Relaxed structures: R-3m CdCl2(0001) on R-3 MgPSe3(0001)

3 cells of CdCl2(0001) on 1 of MgPSe3(0001), with [1-100] along [1-210]; the film is strained by −3.9% and −3.9% in the plane and +4.2% along its normal. The learned potential PET-MAD placed the film on the substrate, for up to three pairs of terminations. DFT then relaxed up to 6 Å on each side of the interface, with the rest of the substrate held and the rest of the film rigid, and the same atoms of each slab alone.

The interface (12 Cd, 24 Cl, 6 Mg, 6 P and 18 Se atoms), relaxed in r2SCAN+rVV10:
66
Lattice="6.3918 0 0 -3.1959 5.5354 0 0 0 56" pbc="T T F"
Se 4.251 0.018 7.451
Se 1.085 1.837 7.45
Se 4.244 3.675 7.451
P 3.195 1.844 8.053
Mg 6.388 0.001 9.175
Mg -0.004 3.691 9.157
P 3.195 1.847 10.267
Se 2.148 0.017 10.872
Se 5.304 1.856 10.875
Se 2.131 3.669 10.871
Se 1.035 1.837 14.159
Se -2.122 3.72 14.159
Se 1.087 5.513 14.159
P 0 0 14.763
Mg 3.196 1.845 15.846
Mg 0 3.69 15.896
P 0 0 16.979
Se 2.109 0.022 17.582
Se 5.318 1.815 17.582
Se 2.161 3.698 17.582
Se 1.072 1.876 20.848
Se -2.102 3.684 20.848
Se 1.052 5.53 20.847
P 0.008 3.698 21.45
Mg 0.008 0.007 22.547
Mg 3.204 1.852 22.568
P 0.008 3.699 23.671
Se -1.041 1.867 24.269
Se 2.119 3.705 24.268
Se -1.053 5.523 24.269
Cl 4.281 0.019 27.429
Cl 1.086 1.862 27.429
Cl -2.112 3.709 27.429
Cd 2.15 0.019 28.94
Cd -1.046 1.863 28.939
Cd 2.151 3.709 28.939
Cl 0.02 3.709 30.448
Cl 0.02 0.019 30.451
Cl 3.217 1.864 30.452
Cl 2.154 0.028 33.451
Cl -1.042 1.873 33.451
Cl 2.154 3.718 33.451
Cd 0.023 0.029 34.969
Cd 3.219 1.874 34.969
Cd 0.023 3.719 34.969
Cl 4.286 0.03 36.487
Cl 1.09 1.876 36.487
Cl -2.106 3.721 36.487
Cl 0.024 0.028 39.487
Cl 3.22 1.873 39.487
Cl 0.024 3.718 39.487
Cd 4.285 0.029 41.006
Cd 1.089 1.874 41.006
Cd -2.107 3.719 41.006
Cl 2.155 0.03 42.524
Cl -1.041 1.876 42.524
Cl 2.155 3.721 42.524
Cl 4.283 0.028 45.531
Cl 1.087 1.873 45.531
Cl -2.108 3.718 45.531
Cd 2.152 0.028 47.045
Cd -1.044 1.873 47.045
Cd 2.152 3.718 47.045
Cl 0.022 0.029 48.564
Cl 3.218 1.874 48.564
Cl 0.022 3.719 48.564

The strained slab of R-3m CdCl2(0001) alone (12 Cd and 24 Cl atoms), relaxed in r2SCAN+rVV10:
36
Lattice="6.3918 0 0 -3.1959 5.5354 0 0 0 34.56" pbc="T T F"
Cl 4.287 0.03 6.694
Cl 1.091 1.875 6.694
Cl -2.105 3.72 6.694
Cd 2.157 0.032 8.216
Cd -1.038 1.877 8.216
Cd 2.157 3.722 8.216
Cl 0.028 0.033 9.73
Cl 3.224 1.878 9.73
Cl 0.028 3.724 9.73
Cl 2.158 0.033 12.752
Cl -1.038 1.878 12.752
Cl 2.158 3.724 12.752
Cd 0.027 0.034 14.27
Cd 3.223 1.879 14.27
Cd 0.027 3.725 14.27
Cl 4.289 0.036 15.788
Cl 1.094 1.881 15.788
Cl -2.102 3.726 15.788
Cl 0.027 0.033 18.789
Cl 3.223 1.878 18.789
Cl 0.027 3.724 18.789
Cd 4.288 0.034 20.307
Cd 1.092 1.879 20.307
Cd -2.104 3.725 20.307
Cl 2.159 0.036 21.825
Cl -1.037 1.881 21.825
Cl 2.159 3.726 21.825
Cl 4.287 0.033 24.833
Cl 1.091 1.879 24.833
Cl -2.105 3.724 24.833
Cd 2.156 0.034 26.346
Cd -1.04 1.879 26.346
Cd 2.156 3.724 26.346
Cl 0.025 0.034 27.866
Cl 3.221 1.88 27.866
Cl 0.025 3.725 27.866
